Relaxed structures: F-43m CuBr(110) on Fd-3m Si(110)

1 cell of CuBr(110) on 1 of Si(110), with [1-10] along [1-10]; the film is strained by −3.4% and −3.4% in the plane and +4.0% along its normal. The learned potential PET-MAD placed the film on the substrate, for up to three pairs of terminations. DFT then relaxed up to 6 Å on each side of the interface, with the rest of the substrate held and the rest of the film rigid, and the same atoms of each slab alone.

The interface (12 Br, 12 Cu, 2 H and 24 Si atoms), relaxed in r2SCAN+rVV10:
50
Lattice="3.8403 0 0 0 5.431 0 0 0 60.48" pbc="T T F"
H 0.008 2.223 6.634
H 1.932 4.58 6.634
Si 1.927 0.02 7.849
Si 0.008 1.355 7.85
Si 0.006 2.723 9.75
Si 1.927 4.077 9.748
Si 1.922 0.004 11.664
Si 0.004 1.359 11.662
Si 0 2.716 13.577
Si 1.92 4.073 13.577
Si 1.92 0 15.497
Si 0 1.358 15.497
Si 0 2.716 17.417
Si 1.92 4.073 17.417
Si 1.92 0 19.337
Si 0 1.358 19.337
Si 0 2.716 21.258
Si 1.92 4.073 21.258
Si 1.92 0 23.178
Si 0 1.358 23.178
Si 3.837 2.711 25.097
Si 1.917 4.071 25.109
Si 1.916 0.022 27.033
Si 3.836 1.372 27.021
Si 1.916 3.877 28.769
Si 3.836 2.578 29.037
Cu 3.829 1.286 30.82
Br 1.915 5.022 31.003
Cu 1.93 3.525 32.867
Br 0.008 2.068 33.144
Br 1.926 4.712 35.061
Cu 0.005 0.733 35.171
Br 0.007 2.053 37.172
Cu 1.928 3.518 37.171
Cu 0.008 0.803 39.239
Br 1.927 4.768 39.239
Br 0.007 2.053 41.307
Cu 1.928 3.518 41.307
Cu 0.008 0.803 43.374
Br 1.927 4.768 43.375
Br 0.007 2.053 45.442
Cu 1.928 3.518 45.442
Cu 0.008 0.803 47.51
Br 1.927 4.768 47.51
Br 0.009 2.256 49.407
Cu 1.932 3.628 49.881
Br 1.924 5.277 51.554
Cu 0.002 1.507 51.696
Cu 1.93 3.08 52.529
Br 0.009 2.454 53.855

The strained slab of F-43m CuBr(110) alone (12 Br and 12 Cu atoms), relaxed in r2SCAN+rVV10:
24
Lattice="3.8403 0 0 0 5.431 0 0 0 38.4" pbc="T T F"
Br 1.923 5.192 7.685
Cu 0.004 0.414 8.998
Cu 1.918 4.279 9.855
Br 3.84 2.599 9.989
Cu 0.013 0.934 11.643
Br 1.927 5 12.142
Br 0.004 2.071 14.032
Cu 1.925 3.537 14.032
Cu 0.005 0.822 16.099
Br 1.925 4.787 16.1
Br 0.004 2.071 18.167
Cu 1.925 3.537 18.167
Cu 0.005 0.822 20.235
Br 1.925 4.787 20.235
Br 0.004 2.071 22.303
Cu 1.925 3.537 22.302
Cu 0.005 0.822 24.37
Br 1.925 4.787 24.37
Br 0.006 2.275 26.268
Cu 1.929 3.647 26.741
Br 1.921 5.296 28.414
Cu 3.84 1.526 28.556
Cu 1.927 3.099 29.389
Br 0.006 2.474 30.715
